Relaxed structures from a DFT study of interstitial Cl in amorphous In-Ga oxide (In:Ga = 1:1)

They can include metastable forms and reference structures, such as a clean host or a free molecule. Learned potentials proposed many of the starting structures, and made any amorphous part.

A periodic cell (ClGa36In36O108, charge -1), relaxed in r2SCAN:
181
Lattice="13.2129 0 0 0 13.2129 0 0 0 13.2129" pbc="T T T"
O 11.84 11.516 0.008
O 12.852 3.254 0.122
O 1.947 10.994 0.145
O 5.812 0.225 0.221
O 2.507 7.895 0.196
In 8.123 8.377 0.18
Ga 12.936 5.072 0.283
O 8.914 12.082 0.266
In 4.686 2.1 0.497
O 6.321 3.634 0.559
Ga 12.609 13.143 0.564
O 2.766 0.902 0.654
O 10.076 7.53 0.762
O 11.135 1.053 0.879
Ga 2.801 6.219 0.882
In 13.187 10.126 0.964
In 9.97 5.488 1.229
In 3.184 9.598 1.187
O 6.878 7.075 1.256
O 1.197 5.552 1.435
Ga 2.351 12.478 1.539
O 3.494 3.487 1.622
Ga 6.752 0.185 1.783
O 8.283 1.329 1.776
O 4.447 6.011 1.808
O 8.834 9.593 1.859
O 0.471 12.136 1.895
In 11.903 2.769 1.975
O 11.806 4.894 1.964
Ga 8.974 11.416 1.959
O 0.192 1.351 2.066
O 3.781 11.476 2.149
In 2.025 2.275 2.397
In 7.337 3.199 2.395
O 8.428 4.941 2.425
Ga 10.254 8.53 2.36
O 1.363 9.339 2.406
Ga 5.571 7.403 2.514
O 4.573 8.883 2.531
O 5.624 1.444 2.576
O 11.756 9.536 2.566
O 7.369 12.032 2.818
O 10.265 12.239 3.026
Ga 4.158 4.368 3.14
Ga 1.006 5.262 3.25
O 2.461 0.35 3.349
O 0.583 3.504 3.538
O 9.964 7.122 3.466
In 9.371 0.84 3.677
O 10.871 2.285 3.717
O 5.912 4.186 3.652
In 4.744 10.609 3.731
In 0.331 0.159 3.77
O 2.795 5.441 3.84
In 8.139 6.123 4.08
O 0.048 6.551 4.075
O 6.331 7.1 4.147
In 4.399 0.891 4.203
O 3.432 2.779 4.216
In 0.652 8.591 4.162
In 11.271 10.73 4.248
O 8.33 2.711 4.299
O 6.48 9.812 4.506
In 11.366 6.286 4.836
O 9.364 10.336 4.812
In 7.497 11.547 5.047
O 12.783 11.912 4.97
O 2.417 7.682 5.146
O 5.265 12.402 5.059
Ga 10.211 3.291 5.183
O 9.586 5.094 5.189
O 11.954 8.713 5.206
O 8.548 0.035 5.434
O 0.122 1.373 5.484
Ga 0.251 3.21 5.471
In 6.728 3.41 5.459
O 3.791 10.319 5.526
O 11.916 4.256 5.621
Ga 6.501 8.344 5.585
Ga 2.723 5.92 5.717
O 1.075 9.892 5.915
O 5.152 2.064 6.018
O 1.797 4.131 6.008
O 8.34 7.848 5.958
Ga 3.522 3.165 6.071
O 7.172 5.329 6.24
O 4.347 4.904 6.288
Ga 2.708 9.088 6.256
Ga 9.086 9.497 6.398
Ga 0.764 11.604 6.427
O 10.34 1.916 6.508
Ga 4.218 11.779 6.652
O 2.395 12.519 6.673
O 7.612 10.441 6.908
O 7.529 2.243 7.02
O 11.125 6.737 6.957
O 5.475 7.709 6.955
Ga 11.911 8.45 7.052
Ga 8.906 0.73 7.174
In 8.987 6.24 7.19
In 12.136 1.022 7.3
Ga 5.672 5.861 7.261
O 2.257 6.145 7.494
O 10.552 9.669 7.511
Ga 5.958 1.218 7.632
O 13.093 2.986 7.638
O 2.903 2.407 7.674
O 4.515 0.087 7.814
O 13.014 12.354 7.773
O 9.704 4.46 7.931
In 11.733 4.576 7.945
O 2.856 8.779 8.025
O 4.919 10.685 7.98
O 10.276 12.83 7.988
Ga 2.74 0.593 8.064
O 7.284 13.103 8.082
In 1.67 4.13 8.254
O -0.001 8.577 8.281
Ga 1.504 7.469 8.474
In 8.073 3.435 8.657
Ga 4.592 9.004 8.723
Ga 10.352 11.137 8.714
O 6.428 4.834 8.774
O 0.163 5.59 8.795
In 6.836 11.106 8.784
O 8.27 7.004 9.02
O 8.997 1.635 9.105
O 6.109 2.108 9.346
Cl 4.59 6.712 9.433
O 8.804 10.581 9.549
O 1.866 0.313 9.615
O 12.15 1.067 9.596
O 6.258 9.201 9.712
O 3.058 4.436 9.821
In 0.05 12.455 9.927
Ga 10.401 1.004 10.05
In 4.932 3.632 10.115
O 11.573 10.984 10.123
In 7.47 0.62 10.278
O 11.717 4.298 10.333
Ga 7.491 5.843 10.286
O 1.37 7.531 10.322
In 8.32 8.693 10.363
O 1.054 10.718 10.41
Ga 12.835 5.883 10.55
O 11.726 7.374 10.547
In 12.977 9.111 10.455
O 3.815 9.308 10.542
O 8.607 4.292 10.576
O 6.425 12.147 10.693
O 1.368 2.777 10.998
O 9.526 12.984 11.084
O 6.255 4.733 11.426
In 3.103 7.431 11.436
In 2.8 10.911 11.416
O 10.54 2.237 11.532
In 12.654 2.349 11.453
Ga 2.339 4.233 11.54
Ga 10.276 4.18 11.498
O 3.745 12.736 11.451
In 2.374 1.048 11.63
Ga 5.564 9.248 11.572
O 7.94 6.952 11.698
O 3.931 2.662 11.81
O 0.789 5.371 11.907
O 9.877 9.07 11.854
O 7.703 1.786 12.002
In 10.197 11.142 11.953
O 0.249 0.394 12.101
O 7.284 9.676 12.093
Ga 5.355 12.184 12.182
Ga 7.572 3.583 12.279
O 5.056 7.615 12.273
Ga 11.153 7.721 12.335
O 3.43 5.433 12.498
O 11.325 5.731 12.609
O 12.666 8.77 12.637
O 4.701 10.521 12.705
In 9.369 0.932 13.043
O 9.21 4.044 13.081
In 5.692 5.842 13.147

A periodic cell (ClGa36In36O108, charge -1), relaxed in HSE06:
181
Lattice="13.2129 0 0 0 13.2129 0 0 0 13.2129" pbc="T T T"
O 11.834 11.544 0.026
O 12.766 3.279 0.093
O 5.806 0.234 0.225
O 2.528 7.877 0.232
In 8.125 8.371 0.183
O 1.953 10.974 0.195
Ga 12.978 5.08 0.305
O 8.923 12.059 0.275
In 4.682 2.097 0.497
O 6.332 3.611 0.566
Ga 12.614 13.163 0.559
O 2.773 0.897 0.67
O 10.029 7.535 0.788
O 11.128 1.06 0.861
Ga 2.823 6.19 0.876
In 13.159 10.164 0.998
In 10.034 5.471 1.116
O 6.867 7.07 1.221
In 3.122 9.566 1.277
O 1.229 5.525 1.451
O 3.505 3.474 1.634
Ga 2.36 12.479 1.555
Ga 6.75 0.192 1.783
O 8.286 1.319 1.77
O 4.467 5.996 1.792
O 8.793 9.587 1.877
O 0.474 12.171 1.894
In 11.877 2.762 1.96
O 11.787 4.857 2.002
Ga 8.955 11.404 1.97
O 0.19 1.383 2.074
O 3.74 11.437 2.204
O 8.501 4.908 2.339
In 2.035 2.275 2.4
In 7.362 3.194 2.378
Ga 10.216 8.531 2.378
O 1.305 9.333 2.437
Ga 5.581 7.39 2.493
O 11.698 9.566 2.549
O 5.621 1.436 2.582
O 4.578 8.866 2.558
O 7.356 12.037 2.825
O 10.238 12.234 3.032
Ga 4.175 4.357 3.145
Ga 1.046 5.271 3.268
O 2.462 0.371 3.359
O 0.629 3.516 3.545
O 9.971 7.153 3.523
O 5.94 4.178 3.635
In 9.366 0.83 3.67
O 10.878 2.249 3.721
In 4.772 10.6 3.748
In 0.336 0.186 3.765
O 2.832 5.453 3.852
In 8.197 6.067 3.996
O 0.059 6.545 4.084
O 6.426 7.079 4.083
In 4.405 0.898 4.204
O 3.454 2.784 4.225
In 0.66 8.583 4.206
In 11.272 10.738 4.241
O 8.336 2.7 4.278
O 6.486 9.809 4.551
In 11.375 6.256 4.814
O 9.378 10.339 4.819
O 12.803 11.913 4.928
In 7.518 11.549 5.051
O 5.264 12.414 5.055
Ga 10.235 3.262 5.177
O 9.594 5.062 5.167
O 2.422 7.688 5.166
O 11.98 8.744 5.207
O 8.583 0.025 5.445
Ga 0.274 3.229 5.445
In 6.743 3.396 5.433
O 0.138 1.396 5.48
Ga 6.529 8.281 5.545
O 3.794 10.337 5.524
O 11.923 4.245 5.612
Ga 2.731 5.931 5.738
O 1.096 9.904 5.924
O 5.162 2.083 6.019
O 1.801 4.149 6.006
O 8.347 7.866 6.001
Ga 3.526 3.177 6.074
O 4.326 4.913 6.31
O 7.188 5.282 6.257
Ga 2.73 9.102 6.259
Ga 9.081 9.515 6.409
Ga 0.768 11.62 6.399
O 10.363 1.895 6.528
Ga 4.221 11.79 6.649
O 2.393 12.522 6.678
O 11.134 6.733 6.921
O 5.476 7.654 6.877
O 7.668 10.53 6.926
O 7.537 2.23 6.991
Ga 11.915 8.452 7.042
Ga 8.903 0.726 7.188
Ga 5.683 5.848 7.249
In 8.985 6.245 7.179
In 12.192 1.084 7.301
O 2.168 6.156 7.493
O 10.564 9.677 7.499
Ga 5.957 1.222 7.622
O 13.091 3.025 7.645
O 2.874 2.415 7.651
O 12.998 12.385 7.726
O 4.508 0.104 7.792
O 9.719 4.485 7.943
In 11.741 4.62 7.912
O 2.862 8.792 8.024
O 4.927 10.705 7.984
Ga 2.74 0.607 8.053
O 10.235 12.834 8.141
O 7.277 13.118 8.088
In 1.655 4.155 8.251
O 13.204 8.572 8.282
Ga 1.511 7.502 8.499
In 8.054 3.442 8.586
Ga 10.338 11.084 8.748
O 6.403 4.845 8.779
Ga 4.541 9.081 8.803
In 6.843 11.114 8.794
O 0.121 5.552 8.883
O 8.271 6.99 9.018
O 8.985 1.656 9.107
O 6.097 2.125 9.321
Cl 4.559 6.752 9.416
O 8.787 10.509 9.537
O 1.865 0.338 9.601
O 12.165 1.043 9.58
O 6.229 9.231 9.737
O 3.059 4.409 9.803
Ga 10.39 0.818 9.916
In 0.074 12.45 9.87
In 4.923 3.62 10.127
O 11.585 10.977 10.125
In 7.46 0.657 10.265
Ga 7.46 5.828 10.259
O 1.399 7.593 10.334
O 11.659 4.282 10.41
In 8.294 8.664 10.38
O 1.063 10.745 10.427
O 8.512 4.226 10.507
In 13.001 9.125 10.458
Ga 12.739 5.861 10.629
O 11.738 7.417 10.569
O 3.787 9.343 10.582
O 6.418 12.191 10.678
O 1.354 2.777 11.053
O 9.502 12.912 11.069
Ga 10.149 3.933 11.34
O 6.232 4.719 11.438
O 10.529 2.093 11.459
In 12.632 2.316 11.454
Ga 2.313 4.262 11.508
In 3.098 7.45 11.456
In 2.782 10.922 11.481
O 3.716 12.741 11.464
In 2.37 1.059 11.632
Ga 5.558 9.274 11.6
O 7.885 6.934 11.677
O 3.954 2.633 11.805
O 0.807 5.379 11.897
O 9.87 9.068 11.878
O 7.723 1.777 12.005
In 10.218 11.121 11.976
O 0.261 0.406 12.116
O 7.287 9.653 12.102
Ga 5.348 12.214 12.164
Ga 7.534 3.566 12.287
O 5.037 7.633 12.265
Ga 11.201 7.782 12.376
O 3.433 5.431 12.48
O 12.679 8.868 12.635
O 11.504 5.914 12.712
O 4.716 10.56 12.705
In 9.377 0.873 13.01
O 9.232 4.071 12.964
In 5.694 5.873 13.111
